Relaxed structures from a DFT study of these cases:
- MoO2Cl2 adsorbed on a full inhibitor layer of butylphosphonic acid (bound by BuPO3H2 → PC4H10O3* + ½ H2; 5.4 per nm²) on bare W(110)
- the reaction [C4H10O3P]H* + MoO2Cl2 → [C4H10O3P]MoOCl2(OH)* at a full inhibitor layer of butylphosphonic acid (bound by BuPO3H2 → PC4H10O3* + ½ H2; 5.4 per nm²) on bare W(110)
- the reaction MoO2Cl2 → MoO2Cl* + Cl* at a full inhibitor layer of butylphosphonic acid (bound by BuPO3H2 → PC4H10O3* + ½ H2; 5.4 per nm²) on bare W(110)
- the reaction MoO2Cl2 → MoOCl2* + O* at a full inhibitor layer of butylphosphonic acid (bound by BuPO3H2 → PC4H10O3* + ½ H2; 5.4 per nm²) on bare W(110)
- MoO2Cl2 adsorbed on a full inhibitor layer of butylphosphonic acid (bound by BuPO3H2 → PC4H10O3* + ½ H2; 5.4 per nm²), less one molecule per cell, on bare W(110)
- the reaction [C4H9O3P]H* + MoO2Cl2 → [C4H9O3P]MoOCl2(OH)* at a full inhibitor layer of butylphosphonic acid (bound by BuPO3H2 → PC4H10O3* + ½ H2; 5.4 per nm²), less one molecule per cell, on bare W(110)
- the reaction MoO2Cl2 → MoO2Cl2* (between the inhibitors) at a full inhibitor layer of butylphosphonic acid (bound by BuPO3H2 → PC4H10O3* + ½ H2; 5.4 per nm²), less one molecule per cell, on bare W(110)
- the reaction MoO2Cl2 → MoO2Cl* + Cl* at a full inhibitor layer of butylphosphonic acid (bound by BuPO3H2 → PC4H10O3* + ½ H2; 5.4 per nm²), less one molecule per cell, on bare W(110)

They can include metastable forms and reference structures, such as a clean host or a free molecule. Learned potentials proposed many of the starting structures, and made any amorphous part.

A slab (C32Cl2H80MoO26P8W84, net moment 1 μB), relaxed in r2SCAN+rVV10 with the first 42 atoms held:
233
Lattice="12.9382 0 0 -5.9863 11.47 0 0 0 32.5" pbc="T T F"
W 3.862 0.273 6
W 11.586 0.819 6
W 6.373 1.365 6
W 1.159 1.912 6
W 8.883 2.458 6
W 3.669 3.004 6
W -1.545 3.55 6
W 6.179 4.096 6
W 0.965 4.643 6
W 8.69 5.189 6
W 3.476 5.735 6
W -1.738 6.281 6
W 5.986 6.827 6
W 0.772 7.374 6
W 8.497 7.92 6
W 3.283 8.466 6
W -1.931 9.012 6
W 5.793 9.558 6
W 0.579 10.104 6
W -4.635 10.651 6
W 3.09 11.197 6
W 0 0 8.235
W 7.724 0.546 8.235
W 2.51 1.092 8.235
W 10.235 1.639 8.235
W 5.021 2.185 8.235
W -0.193 2.731 8.235
W 7.531 3.277 8.235
W 2.317 3.823 8.235
W 10.042 4.37 8.235
W 4.828 4.916 8.235
W -0.386 5.462 8.235
W 7.338 6.008 8.235
W 2.124 6.554 8.235
W -3.09 7.101 8.235
W 4.635 7.647 8.235
W -0.579 8.193 8.235
W 7.145 8.739 8.235
W 1.931 9.285 8.235
W -3.283 9.832 8.235
W 4.441 10.378 8.235
W -0.772 10.924 8.235
W -1.93 9.009 10.447
W 3.857 0.279 10.457
W 11.596 0.834 10.478
W 6.38 1.376 10.474
W 1.15 1.898 10.478
W 8.907 2.468 10.478
W 3.665 3.013 10.471
W -1.551 3.516 10.465
W 6.18 4.114 10.463
W 0.966 4.636 10.474
W 8.695 5.183 10.476
W 3.478 5.744 10.471
W -1.728 6.267 10.461
W 5.975 6.828 10.471
W 0.782 7.394 10.465
W 8.488 7.905 10.452
W 3.276 8.459 10.455
W 5.783 9.561 10.474
W 0.577 10.106 10.452
W -4.647 10.648 10.465
W 3.097 11.211 10.48
W 7.687 0.577 12.64
W 5.014 2.211 12.647
W 7.55 3.302 12.648
W 2.341 3.833 12.633
W -0.388 5.434 12.554
W -3.048 7.128 12.644
W -3.29 9.8 12.583
W 4.433 10.386 12.579
W -0.795 10.921 12.616
W 2.537 1.046 12.666
W -0.183 2.686 12.706
W 10.061 4.371 12.734
W 4.848 4.938 12.71
W 7.383 5.995 12.702
W 2.077 6.581 12.657
W 4.602 7.652 12.69
W -0.577 8.183 12.681
W 7.133 8.704 12.67
W 1.937 9.34 12.666
W 6.959 11.442 12.712
W 10.227 1.645 12.798
O 7.5 3.234 14.694
O 7.681 5.935 14.739
O 7.232 8.686 14.733
O 1.858 9.307 14.73
O 2.765 0.807 14.816
O 5.09 2.284 14.825
O 0.041 2.613 14.82
O 9.949 4.665 14.761
O 5.051 5.048 14.793
O -3.07 7.174 14.775
O -0.424 8.167 14.831
O -0.952 10.931 14.757
O 6.996 11.205 14.843
O 9.988 1.645 14.892
O 2.394 3.642 14.918
O 1.666 6.774 14.851
O 4.524 7.507 14.852
O -3.198 9.799 14.89
H 6.415 0.145 15.106
O 7.148 0.828 15.07
H 3.114 3.007 15.122
H -2.921 8.859 15.105
P 9.139 5.891 15.252
P 1.031 8.153 15.299
P -2.37 11.118 15.301
P 6.521 2.295 15.354
H 0.876 5.629 15.376
H 4.847 8.851 15.467
P 6.746 9.868 15.558
P 0.971 3.427 15.667
P 4.68 6.219 15.689
H 12.171 0.751 15.803
H 2.597 6.192 15.838
O 5.21 9.72 15.845
O 0.429 4.859 15.874
H 3.052 10.759 16.197
P 10.173 1.374 16.374
O 3.348 5.904 16.443
O 11.668 0.97 16.631
H 6.546 7.186 16.75
H 2.015 1.823 16.916
H 6.546 3.884 16.888
C 9.125 0.041 16.98
C 9.082 5.79 17.037
H -4.433 10.437 16.965
H 4.651 0.475 17.139
H 8.132 0.472 17.104
C 6.596 2.806 17.069
H -1.441 4.248 17.126
C 5.771 6.494 17.08
C 1.329 8.336 17.062
H 2.415 8.5 17.067
H -1.342 9.242 17.098
C 7.625 9.819 17.126
C -2.167 11.242 17.066
C 1.31 2.61 17.203
H 7.992 8.789 17.204
O 9.932 2.558 17.326
H 9.269 4.741 17.276
H 6.265 5.543 17.273
H 8.059 5.991 17.337
H 0.899 9.306 17.326
H 7.62 2.634 17.417
H 2.965 0.27 17.525
H 0.382 2.095 17.462
H -3.11 7.742 17.48
H -1.896 6.489 17.624
H 4.573 2.403 17.717
H 1.373 6.3 17.775
C -2.943 6.721 17.822
C -1.808 9.949 17.793
C 5.58 2.438 18.143
O -1.186 4.318 18.058
C 0.995 7.27 18.1
H -2.723 9.479 18.147
H 2.715 3.976 18.157
H -0.085 7.149 18.207
H 4.622 7.931 18.22
H 3.878 9.886 18.19
C 3.616 10.938 18.328
H 6.578 11.256 18.34
C 1.808 3.412 18.405
C 5.072 6.943 18.364
C 6.95 10.239 18.425
H 5.805 1.442 18.534
H 4.244 6.265 18.576
H 6.079 9.608 18.615
H -0.003 10.75 18.589
H 1.041 4.136 18.68
H 4.533 11.419 18.654
C -0.868 10.195 18.963
Mo 10.879 3.028 19.157
H 6.537 4.023 19.231
H 4.792 4.164 19.184
H 2.961 1.86 19.327
C 5.613 3.449 19.305
C -3.253 6.594 19.31
H 2.641 7.998 19.28
H -0.491 9.234 19.306
H 1.771 10.366 19.262
H 8.14 0.601 19.417
O 11.755 1.628 19.408
H -4.205 10.874 19.429
C 2.586 11.066 19.443
H 8.658 6.927 19.479
C 1.63 7.614 19.452
H 6.725 7.79 19.456
H 1.235 1.73 19.6
C 2.064 2.444 19.561
H 9.683 5.537 19.582
H 6.614 6.051 19.564
C 6.015 6.967 19.561
H -4.55 9.17 19.632
C -5.019 10.161 19.599
H 4.097 0.428 19.845
H 1.086 8.431 19.932
H 2.361 5.663 19.992
Cl 8.767 3.023 20.121
H -1.283 7.033 20.091
H -2.393 8.411 20.113
C -1.463 10.942 20.144
C -2.32 7.334 20.248
C 1.693 6.426 20.392
H 0.714 5.963 20.525
H -2.254 10.369 20.629
C 5.558 2.819 20.689
H 6.38 2.115 20.819
C 3.177 10.811 20.82
H 4.628 2.284 20.859
C 2.203 3.091 20.93
C 5.277 7.079 20.885
H 4.645 7.97 20.915
H 3.6 9.805 20.886
C 7.255 10.462 20.935
H -0.694 11.149 20.892
H 6.823 11.464 20.939
H 9.963 0.053 21.038
H 3.019 3.814 20.962
Cl -1.301 4.206 21.031
H 4.628 6.214 21.04
H 6.447 9.753 21.135
H 1.282 3.606 21.201
H -2.565 7.11 21.287
H 2.068 6.713 21.377
H 5.65 3.582 21.465
H 2.423 10.904 21.604
H 2.401 2.335 21.693
H 5.972 7.135 21.725
H -4.969 10.393 21.757

A slab (C28Cl2H70MoO23P7W84), relaxed in r2SCAN+rVV10 with the first 42 atoms held:
215
Lattice="12.9382 0 0 -5.9863 11.47 0 0 0 30" pbc="T T F"
W 3.862 0.273 6
W 11.586 0.819 6
W 6.373 1.365 6
W 1.159 1.912 6
W 8.883 2.458 6
W 3.669 3.004 6
W -1.545 3.55 6
W 6.179 4.096 6
W 0.965 4.643 6
W 8.69 5.189 6
W 3.476 5.735 6
W -1.738 6.281 6
W 5.986 6.827 6
W 0.772 7.374 6
W 8.497 7.92 6
W 3.283 8.466 6
W -1.931 9.012 6
W 5.793 9.558 6
W 0.579 10.104 6
W -4.635 10.651 6
W 3.09 11.197 6
W 0 0 8.235
W 7.724 0.546 8.235
W 2.51 1.092 8.235
W 10.235 1.639 8.235
W 5.021 2.185 8.235
W -0.193 2.731 8.235
W 7.531 3.277 8.235
W 2.317 3.823 8.235
W 10.042 4.37 8.235
W 4.828 4.916 8.235
W -0.386 5.462 8.235
W 7.338 6.008 8.235
W 2.124 6.554 8.235
W -3.09 7.101 8.235
W 4.635 7.647 8.235
W -0.579 8.193 8.235
W 7.145 8.739 8.235
W 1.931 9.285 8.235
W -3.283 9.832 8.235
W 4.441 10.378 8.235
W -0.772 10.924 8.235
W -1.541 3.548 10.435
W 3.862 0.282 10.469
W 11.585 0.825 10.468
W 6.373 1.365 10.478
W 1.152 1.909 10.47
W 8.894 2.46 10.461
W 3.664 3.014 10.479
W 6.185 4.098 10.477
W 0.971 4.641 10.479
W 8.693 5.19 10.474
W 3.482 5.738 10.478
W -1.726 6.285 10.457
W 5.982 6.819 10.483
W 0.786 7.395 10.466
W 8.491 7.907 10.458
W 3.286 8.46 10.476
W -1.934 9.017 10.455
W 5.787 9.551 10.485
W 0.57 10.103 10.465
W -4.647 10.652 10.462
W 3.076 11.183 10.456
W 7.723 0.551 12.638
W 10.237 1.634 12.569
W 10.063 4.369 12.641
W -0.397 5.455 12.555
W -3.046 7.119 12.649
W -3.314 9.812 12.593
W 0.003 0.026 12.682
W 2.533 1.067 12.657
W 5.044 2.196 12.678
W -0.219 2.729 12.7
W 7.571 3.271 12.655
W 2.326 3.831 12.654
W 4.846 4.911 12.73
W 7.384 5.998 12.692
W 2.068 6.57 12.677
W 4.609 7.612 12.697
W -0.58 8.191 12.688
W 7.124 8.72 12.682
W 1.939 9.329 12.681
W 4.444 10.372 12.654
W -0.797 10.927 12.656
O 2.731 0.871 14.839
O 5.206 2.225 14.788
O -0.197 2.697 14.828
O 4.993 5.02 14.8
O 7.645 5.996 14.818
O -2.995 7.105 14.823
O -0.432 8.171 14.811
O 7.011 8.839 14.815
O 1.874 9.29 14.778
O 6.883 11.394 14.786
O 7.6 3.172 14.868
O 9.776 4.572 14.942
O 1.667 6.767 14.884
O 4.542 7.499 14.878
O -3.295 9.845 14.886
O 4.739 10.102 14.94
O -1.019 10.953 14.866
O 2.25 3.49 15.045
H 2.695 2.6 15.077
H 9.089 3.855 15.067
H -2.96 8.944 15.123
H 4.359 9.197 15.104
H 6.598 0.029 15.214
O 7.283 0.741 15.185
P 9.064 5.987 15.35
P 1.015 8.143 15.304
P 6.331 10.095 15.327
P -2.452 11.148 15.342
P 6.588 2.18 15.413
H 0.858 5.637 15.421
P 0.778 3.429 15.695
P 4.702 6.209 15.706
H 2.626 6.204 15.935
O 0.393 4.904 15.962
O 3.389 5.953 16.532
H 6.57 7.177 16.775
H 6.534 5.446 16.907
H 11.693 0.77 16.974
C 5.919 6.337 17.023
H 1.105 1.579 17.074
C 9.128 5.928 17.137
C 1.071 8.241 17.102
C 6.321 10.171 17.106
C -2.523 11.158 17.125
C 6.287 2.429 17.163
H 6.013 3.488 17.242
H -1.939 4.847 17.191
H -1.645 9.17 17.165
H 2.464 9.87 17.161
C 0.919 2.638 17.28
H 3.214 8.295 17.34
H 2.488 0.083 17.417
H 5.355 1.892 17.357
H 8.456 5.118 17.438
H 0.208 8.835 17.408
H 7.361 10.243 17.442
H 4.202 0.423 17.457
H 8.697 6.85 17.538
H 0.923 7.234 17.508
H 5.939 9.231 17.518
H 4.431 11.148 17.454
H -1.783 6.544 17.575
C 2.35 8.894 17.641
C 5.495 11.365 17.598
H -0.08 2.689 17.728
H 2.954 3.205 17.744
C -2.423 5.668 17.727
C -2.261 9.811 17.805
H -3.211 9.289 17.951
H 7.621 1.009 18.101
H 8.22 2.659 18.126
C 7.312 2.053 18.227
C 1.964 3.248 18.214
H 1.749 4.314 18.35
C 5.381 6.425 18.449
H 4.644 5.633 18.616
H 4.842 7.368 18.591
H 11 2.252 18.971
H -0.618 10.514 18.989
C 11.749 0.213 19.058
H -0.129 0.463 19.189
C -2.521 5.325 19.211
C 2.354 9.064 19.161
C -1.586 10.02 19.155
H -0.663 4.214 19.331
H 9.769 4.447 19.324
H 7.048 5.394 19.338
H -0.794 8.021 19.334
H 2.285 1.5 19.442
H 7.195 7.143 19.369
H 3.289 9.563 19.444
H 9.819 1.059 19.493
C 6.483 6.321 19.498
H 1.547 9.749 19.45
C 10.869 1.341 19.565
C 6.682 2.257 19.607
C 1.998 2.551 19.568
H 2.975 7.038 19.647
H 5.782 1.633 19.668
H 6.331 3.293 19.678
H -3.021 6.137 19.749
H -2.186 10.72 19.748
H 5.592 10.788 19.662
C -1.167 5.038 19.841
H -0.51 5.908 19.78
H 1.243 7.303 19.795
O -4.879 9.369 19.758
C 2.219 7.765 19.946
C -1.389 8.725 19.918
H 0.989 2.533 19.996
H 3.959 3.287 20.123
H -2.348 8.25 20.128
C 2.95 3.23 20.541
H 11.08 1.584 20.608
H 7.922 0.91 20.776
C 7.589 1.95 20.787
H 8.478 2.585 20.782
H 2.625 4.251 20.756
H -1.263 4.77 20.894
C 5.924 6.345 20.913
H -0.883 8.885 20.872
H 2.33 7.943 21.017
H 5.225 5.519 21.073
H 5.386 7.276 21.104
Mo -4.785 9.844 21.4
H 3.006 2.682 21.481
O -3.892 11.274 21.61
H 7.064 2.12 21.728
H 6.717 6.267 21.658
Cl 6.061 10.059 22.316
Cl -3.903 8.129 22.636

A slab (C28Cl2H70MoO23P7W84), relaxed in r2SCAN+rVV10 with the first 42 atoms held:
215
Lattice="12.9382 0 0 -5.9863 11.47 0 0 0 30" pbc="T T F"
W 3.862 0.273 6
W 11.586 0.819 6
W 6.373 1.365 6
W 1.159 1.912 6
W 8.883 2.458 6
W 3.669 3.004 6
W -1.545 3.55 6
W 6.179 4.096 6
W 0.965 4.643 6
W 8.69 5.189 6
W 3.476 5.735 6
W -1.738 6.281 6
W 5.986 6.827 6
W 0.772 7.374 6
W 8.497 7.92 6
W 3.283 8.466 6
W -1.931 9.012 6
W 5.793 9.558 6
W 0.579 10.104 6
W -4.635 10.651 6
W 3.09 11.197 6
W 0 0 8.235
W 7.724 0.546 8.235
W 2.51 1.092 8.235
W 10.235 1.639 8.235
W 5.021 2.185 8.235
W -0.193 2.731 8.235
W 7.531 3.277 8.235
W 2.317 3.823 8.235
W 10.042 4.37 8.235
W 4.828 4.916 8.235
W -0.386 5.462 8.235
W 7.338 6.008 8.235
W 2.124 6.554 8.235
W -3.09 7.101 8.235
W 4.635 7.647 8.235
W -0.579 8.193 8.235
W 7.145 8.739 8.235
W 1.931 9.285 8.235
W -3.283 9.832 8.235
W 4.441 10.378 8.235
W -0.772 10.924 8.235
W -1.542 3.55 10.434
W 3.08 11.179 10.449
W 3.864 0.281 10.469
W 11.586 0.825 10.467
W 6.37 1.367 10.478
W 1.153 1.911 10.469
W 8.893 2.458 10.46
W 3.667 3.014 10.483
W 6.185 4.1 10.479
W 0.972 4.641 10.477
W 8.694 5.192 10.477
W 3.484 5.735 10.477
W -1.727 6.287 10.455
W 5.982 6.819 10.486
W 0.784 7.395 10.463
W 8.488 7.908 10.461
W 3.284 8.458 10.477
W -1.937 9.018 10.456
W 5.788 9.549 10.487
W 0.573 10.104 10.467
W -4.647 10.651 10.463
W -0.401 5.455 12.549
W 7.727 0.544 12.635
W 10.24 1.638 12.561
W 10.065 4.374 12.644
W -3.318 9.814 12.598
W 4.437 10.373 12.648
W 0.001 0.029 12.679
W 2.537 1.068 12.65
W 5.059 2.193 12.688
W -0.219 2.734 12.695
W 7.579 3.274 12.652
W 2.334 3.829 12.658
W 4.856 4.903 12.74
W 7.383 6.001 12.7
W 2.065 6.565 12.671
W -3.052 7.124 12.652
W 4.601 7.614 12.693
W -0.584 8.192 12.684
W 7.117 8.726 12.693
W 1.934 9.324 12.688
W -0.799 10.921 12.657
O 2.75 0.886 14.814
O 5.286 2.155 14.849
O -0.215 2.699 14.819
O 7.65 3.126 14.843
O 5.083 5.04 14.809
O 7.635 6.001 14.835
O 1.639 6.74 14.838
O -3.008 7.123 14.803
O -0.457 8.15 14.808
O 6.988 8.86 14.837
O 1.84 9.274 14.824
O 6.864 11.412 14.776
O 4.488 7.5 14.852
O -3.286 9.87 14.918
O 4.719 10.11 14.939
O -1 10.95 14.856
O 7.443 0.671 14.951
O 2.246 3.446 15.032
O 9.774 4.598 14.97
H 2.681 2.545 15.058
H 9.093 3.875 15.085
H -2.934 8.975 15.143
H 4.35 9.198 15.092
H 0.929 11.336 15.144
P 0.986 8.101 15.308
P 6.309 10.122 15.337
P -2.423 11.174 15.339
P 6.701 2.063 15.373
H 0.842 5.59 15.419
P 9.056 6.016 15.36
P 0.782 3.391 15.692
P 4.68 6.217 15.685
H 2.597 6.12 15.847
O 0.424 4.867 16.001
O 3.351 5.849 16.442
H 6.652 7.002 16.762
H 11.604 0.849 16.907
H 0.937 1.497 17.042
H -1.795 5.218 17.101
C 9.136 6.037 17.142
C 5.717 6.562 17.098
C 1.037 8.035 17.106
C 6.284 10.269 17.114
C -2.493 11.285 17.119
C 6.722 2.075 17.172
H 3.195 8.173 17.174
C 0.92 2.569 17.259
H 2.497 0.183 17.376
H 4.199 0.606 17.401
H 7.451 2.841 17.448
H 0.844 6.994 17.386
H -1.301 9.531 17.449
H 7.323 10.388 17.44
H 4.364 11.206 17.397
H 5.748 2.45 17.502
H 6.609 4.671 17.518
H 8.534 5.192 17.49
H 8.646 6.945 17.51
H 0.195 8.612 17.489
H 8.089 0.464 17.593
H 3.041 2.739 17.61
H -1.875 6.889 17.611
H 5.164 7.338 17.642
H 5.944 9.335 17.567
H 2.363 9.639 17.625
H 0.421 11.438 17.64
C 5.418 11.457 17.555
C -2.38 5.922 17.7
C 2.337 8.551 17.732
H -3.016 9.29 17.744
H -0.024 2.765 17.778
C 7.09 0.785 17.905
C -2.192 9.999 17.875
C 5.925 5.36 18.014
C 2.106 3.014 18.113
H 4.984 4.812 18.14
H 2.124 4.106 18.185
H 11.125 2.467 18.778
C 11.633 0.368 19.011
H 3.53 6.287 18.988
H -0.367 4.688 19.128
H -0.235 0.528 19.185
H 10.048 4.482 19.204
C -2.392 5.458 19.152
H 1.791 6.111 19.158
C 2.48 8.178 19.208
H 9.781 1.456 19.286
H 7.312 6.438 19.256
O 7.95 8.809 19.284
C 7.065 1.025 19.411
H 1.994 1.309 19.431
C 10.855 1.614 19.407
C 6.462 5.764 19.383
C -1.995 10.273 19.36
C 2.06 2.4 19.506
C 2.653 6.693 19.491
H -1.225 11.041 19.481
H 7.703 1.882 19.64
H 3.337 8.72 19.618
H 6.056 1.332 19.706
C -0.993 5.348 19.736
H 5.359 11.003 19.658
H 4.191 2.444 19.845
H 7.71 4.043 19.778
H -3.002 6.135 19.76
H -0.505 6.324 19.767
H 1.607 8.54 19.756
H -0.662 8.62 19.786
H -2.915 10.701 19.768
H 5.696 6.35 19.902
H 1.142 2.72 20.012
H -2.366 8.248 20.032
H 0.879 10.435 20.034
H 2.544 11.009 20.003
C -1.612 9.029 20.143
C 6.874 4.578 20.237
C 1.515 11.297 20.232
C 3.274 2.78 20.337
H 11.038 1.892 20.447
H 6.054 3.868 20.362
H 3.345 3.863 20.462
H 2.768 6.525 20.564
H -1.01 4.953 20.753
Mo 7.646 9.104 20.946
H 7.199 4.9 21.227
H -1.506 9.239 21.208
H 7.444 0.04 21.301
H 3.241 2.323 21.327
Cl 5.419 8.814 21.457
O -4.762 10.635 21.456
Cl 8.584 7.43 22.205

A slab (C28H70O21P7W84), relaxed in r2SCAN+rVV10 with the first 42 atoms held:
210
Lattice="12.9382 0 0 -5.9863 11.47 0 0 0 30" pbc="T T F"
W 3.862 0.273 6
W 11.586 0.819 6
W 6.373 1.365 6
W 1.159 1.912 6
W 8.883 2.458 6
W 3.669 3.004 6
W -1.545 3.55 6
W 6.179 4.096 6
W 0.965 4.643 6
W 8.69 5.189 6
W 3.476 5.735 6
W -1.738 6.281 6
W 5.986 6.827 6
W 0.772 7.374 6
W 8.497 7.92 6
W 3.283 8.466 6
W -1.931 9.012 6
W 5.793 9.558 6
W 0.579 10.104 6
W -4.635 10.651 6
W 3.09 11.197 6
W 0 0 8.235
W 7.724 0.546 8.235
W 2.51 1.092 8.235
W 10.235 1.639 8.235
W 5.021 2.185 8.235
W -0.193 2.731 8.235
W 7.531 3.277 8.235
W 2.317 3.823 8.235
W 10.042 4.37 8.235
W 4.828 4.916 8.235
W -0.386 5.462 8.235
W 7.338 6.008 8.235
W 2.124 6.554 8.235
W -3.09 7.101 8.235
W 4.635 7.647 8.235
W -0.579 8.193 8.235
W 7.145 8.739 8.235
W 1.931 9.285 8.235
W -3.283 9.832 8.235
W 4.441 10.378 8.235
W -0.772 10.924 8.235
W -1.541 3.55 10.434
W 3.865 0.282 10.47
W 11.586 0.824 10.468
W 6.371 1.367 10.479
W 1.154 1.909 10.47
W 8.893 2.458 10.459
W 3.666 3.014 10.485
W 6.183 4.1 10.48
W 0.973 4.641 10.477
W 8.693 5.191 10.474
W 3.484 5.736 10.481
W -1.728 6.287 10.454
W 5.982 6.82 10.486
W 0.785 7.395 10.463
W 8.488 7.909 10.46
W 3.284 8.459 10.478
W -1.936 9.018 10.455
W 5.787 9.551 10.488
W 0.573 10.105 10.47
W -4.647 10.652 10.464
W 3.082 11.179 10.454
W -0.4 5.455 12.549
W 7.731 0.547 12.638
W 10.24 1.637 12.563
W 7.576 3.275 12.646
W 10.066 4.374 12.638
W -3.056 7.121 12.644
W -3.315 9.817 12.595
W 0.002 0.027 12.68
W 2.539 1.069 12.654
W 5.057 2.193 12.689
W -0.218 2.733 12.69
W 2.332 3.829 12.656
W 4.852 4.905 12.738
W 7.378 6 12.696
W 2.063 6.565 12.673
W 4.602 7.617 12.687
W -0.587 8.191 12.678
W 7.119 8.725 12.687
W 1.932 9.325 12.688
W 4.44 10.376 12.655
W -0.795 10.922 12.656
O 2.752 0.88 14.838
O -0.23 2.695 14.834
O 5.057 5.041 14.845
O -3.007 7.122 14.818
O -0.478 8.144 14.813
O 1.827 9.283 14.839
O 6.884 11.418 14.805
O 5.274 2.166 14.857
O 7.65 3.147 14.853
O 7.625 5.99 14.854
O 1.633 6.745 14.869
O 4.478 7.512 14.864
O 7.012 8.845 14.853
O -3.28 9.856 14.926
O -0.989 10.945 14.909
O 7.432 0.685 14.998
O 9.778 4.584 14.971
O 4.747 10.093 14.997
H 2.649 2.525 15.066
O 2.238 3.439 15.081
H 9.082 3.868 15.062
H -2.902 8.957 15.099
H 4.402 9.159 15.098
H 0.867 11.372 15.131
P 9.057 6 15.336
P 0.967 8.111 15.299
P 6.341 10.114 15.335
P -2.423 11.161 15.343
P 6.692 2.088 15.366
H 0.842 5.612 15.411
P 0.76 3.405 15.693
P 4.665 6.231 15.693
H 2.586 6.159 15.891
O 0.412 4.884 15.993
O 3.346 5.902 16.492
H 6.653 7.037 16.701
H -1.717 5.36 16.987
H 11.527 0.737 17.084
H 0.896 1.54 17.107
C 9.157 5.999 17.126
C 5.72 6.631 17.086
C 0.982 8.07 17.107
C 6.392 10.224 17.13
C -2.592 11.264 17.134
C 6.67 2.142 17.169
H 3.13 8.277 17.207
H 2.385 0.191 17.278
C 0.858 2.618 17.292
H 5.728 2.63 17.44
H 0.825 7.028 17.403
H 7.43 10.47 17.384
H 6.207 0.035 17.471
H 4.079 0.572 17.489
H 7.473 2.821 17.474
H 8.612 5.115 17.473
H 8.618 6.872 17.503
H 0.105 8.623 17.454
H -3.046 9.186 17.481
H 4.403 10.95 17.511
C -2.344 5.964 17.647
H -1.918 6.972 17.617
H 5.173 7.45 17.57
H 6.187 9.247 17.572
H 2.246 9.732 17.585
H 2.97 2.837 17.667
H 6.613 4.777 17.667
C 2.251 8.65 17.738
C 5.433 11.287 17.671
H 7.862 0.474 17.823
H -0.102 2.816 17.783
C 6.828 0.82 17.919
H -1.408 9.634 17.908
C -2.444 9.981 17.939
C 2.023 3.113 18.146
C 5.935 5.514 18.098
H 2.022 4.207 18.168
H 4.993 4.987 18.288
H 10.305 4.364 19.043
H -0.163 4.906 18.959
C 11.642 0.114 19.147
H 10.76 2.093 19.12
C -2.267 5.398 19.061
H 3.554 6.508 19.052
H 1.832 6.231 19.2
H 7.357 6.681 19.222
C 2.387 8.333 19.227
H 12.672 0.462 19.295
C 6.458 0.997 19.387
H 5.412 1.321 19.444
C 6.494 6.036 19.42
C -2.881 10.164 19.388
H -3.919 10.517 19.403
H 2.049 1.474 19.539
C 2.65 6.867 19.542
H 9.634 0.816 19.573
C 1.982 2.568 19.567
C -0.854 5.436 19.62
H 3.203 8.94 19.639
C 10.668 1.157 19.678
H -2.947 5.942 19.725
H -0.495 6.465 19.701
H 5.563 10.656 19.725
H 7.048 1.818 19.808
H -3.4 8.103 19.761
H 1.48 8.651 19.75
H 0.087 10.381 19.805
H 7.673 4.29 19.922
H 5.743 6.678 19.894
H -2.282 10.958 19.851
H 1.009 2.803 20.015
H 4.076 2.932 19.98
H -1.743 8.505 20.201
C -2.769 8.881 20.195
H 1.71 10.907 20.233
C 0.663 11.212 20.218
C 3.1 3.136 20.428
C 6.902 4.922 20.372
H 3.007 4.221 20.52
H 6.051 4.282 20.616
H -0.791 4.983 20.612
H 2.754 6.715 20.62
H 10.842 1.378 20.733
H -3.081 9.022 21.231
H 7.304 5.318 21.307
H 0.341 11.358 21.25
H 3.099 2.71 21.433
